Relaxed surfaces of CaPdAs (I41md)

Miller indices refer to the conventional cell with roughly a = 4.2 Å, c = 14.6 Å. A slab's termination, or an adsorbate's site, needn't be the most stable one. Unless it was free, the lattice is the bulk crystal's, which may come from another functional.

A (112) slab with CO added as an adsorbate (6 As, 1 C, 6 Ca, 1 O and 6 Pd atoms), relaxed in RPBE with the first 10 atoms held:
20
Lattice="5.9774 0 0 0 8.1485 0 0 0 21.4907" pbc="T T F"
As 4.417 1.881 6.317
As 0.066 5.955 6.317
Ca 1.483 0.721 6.835
Ca 3 4.795 6.835
Pd 5.932 3.642 7.161
Pd 4.529 7.716 7.161
As 1.494 3.021 9.04
As 2.989 7.095 9.04
Ca 4.483 1.884 9.489
Ca 0 5.958 9.489
Pd 1.508 0.732 9.987
Pd 3.005 4.774 10.041
As 0.161 0.149 12.011
As 4.367 4.002 11.998
Ca 1.377 2.994 12.193
Ca 3.071 7.093 12.165
Pd 5.894 5.878 12.407
Pd 4.283 1.688 12.991
C 3.416 1.062 14.572
O 3.048 0.851 15.656

A (112) slab (6 As, 6 Ca and 6 Pd atoms), relaxed in RPBE with the first 10 atoms held:
18
Lattice="5.9774 0 0 0 8.1485 0 0 0 21.4907" pbc="T T F"
As 4.417 1.881 6.317
As 0.066 5.955 6.317
Ca 1.483 0.721 6.835
Ca 3 4.795 6.835
Pd 5.932 3.642 7.161
Pd 4.529 7.716 7.161
As 1.494 3.021 9.04
As 2.989 7.095 9.04
Ca 4.483 1.884 9.489
Ca 0 5.958 9.489
Pd 1.505 0.72 10.039
Pd 2.979 4.793 10.042
Ca 1.309 3.019 12.177
As 4.116 4.058 12.168
Ca 3.176 7.095 12.176
As 0.371 8.136 12.169
Pd 5.858 5.752 12.449
Pd 4.6 1.675 12.454
